Relaxed structures: Fm-3m LaMg3(110) on Im-3m W(110)

1 cell of LaMg3(110) on 6 of W(110), with [1-10] along [1-1-1]; the film is strained by +3.6% and +3.6% in the plane and −2.1% along its normal. The learned potential PET-MAD placed the film on the substrate, for up to three pairs of terminations. DFT then relaxed up to 6 Å on each side of the interface, with the rest of the substrate held and the rest of the film rigid, and the same atoms of each slab alone.

The interface (5 La, 15 Mg and 36 W atoms), relaxed in r2SCAN+rVV10:
56
Lattice="-5.4713 0 0 0 -7.7376 0 0 0 38.4" pbc="T T F"
W -4.559 -6.445 7.236
W -1.823 -6.445 7.236
W -5.47 -3.866 7.236
W -2.735 -3.866 7.236
W -3.647 -1.287 7.236
W -0.911 -1.287 7.236
W -5.47 -7.736 9.387
W -2.734 -7.736 9.387
W -3.646 -5.157 9.387
W -0.911 -5.157 9.387
W -4.558 -2.578 9.387
W -1.823 -2.578 9.387
W -4.559 -6.448 11.615
W -1.824 -6.448 11.615
W -2.736 -3.869 11.615
W 0 -3.869 11.615
W -3.647 -1.29 11.615
W -0.912 -1.29 11.615
W -0.912 -5.158 13.845
W -4.561 -2.576 13.844
W -1.824 -2.578 13.849
W -2.734 -0.003 13.844
W 0 -0.001 13.849
W -3.647 -5.158 13.851
W -4.544 -6.453 16.079
W -1.823 -6.458 16.087
W -2.75 -3.863 16.079
W 0 -3.858 16.086
W -3.647 -1.289 16.096
W -0.912 -1.289 16.083
W -0.911 -5.158 18.18
W -5.439 -7.719 18.311
W -4.586 -2.573 18.286
W -1.855 -2.595 18.311
W -2.71 -0.005 18.288
W -3.647 -5.157 18.355
Mg -3.773 -7.043 20.801
Mg -3.53 -3.26 20.802
Mg -0.915 -1.284 20.793
La -0.917 -5.153 20.927
Mg -0.9 -7.179 23.467
Mg -3.649 -5.152 23.468
Mg -0.924 -3.124 23.467
La -3.648 -1.282 23.497
Mg -3.649 -7.026 26.061
La -0.913 -5.152 26.061
Mg -3.649 -3.277 26.061
Mg -0.912 -1.281 26.061
Mg -0.917 -7.14 28.571
Mg -3.651 -5.155 28.637
Mg -0.916 -3.165 28.572
La -3.654 -1.28 28.665
Mg -0.919 -1.286 30.979
La -0.923 -5.155 31.092
Mg -3.657 -7.089 31.275
Mg -3.659 -3.22 31.27

The strained slab of Fm-3m LaMg3(110) alone (5 La and 15 Mg atoms), relaxed in r2SCAN+rVV10:
20
Lattice="-5.4713 0 0 0 -7.7376 0 0 0 24" pbc="T T F"
Mg -3.658 -7.074 6.721
Mg -3.659 -3.211 6.717
La -0.922 -5.142 6.892
Mg -0.923 -1.278 7.024
La -3.656 -1.276 9.344
Mg -3.656 -5.143 9.38
Mg -0.921 -7.149 9.465
Mg -0.921 -3.139 9.468
Mg -3.65 -7.019 12.011
La -0.915 -5.144 12.011
Mg -3.65 -3.269 12.011
Mg -0.914 -1.274 12.012
Mg -0.918 -7.133 14.522
Mg -0.918 -3.158 14.523
Mg -3.652 -5.148 14.588
La -3.656 -1.273 14.615
Mg -0.92 -1.278 16.93
La -0.925 -5.148 17.043
Mg -3.658 -7.082 17.226
Mg -3.661 -3.213 17.221
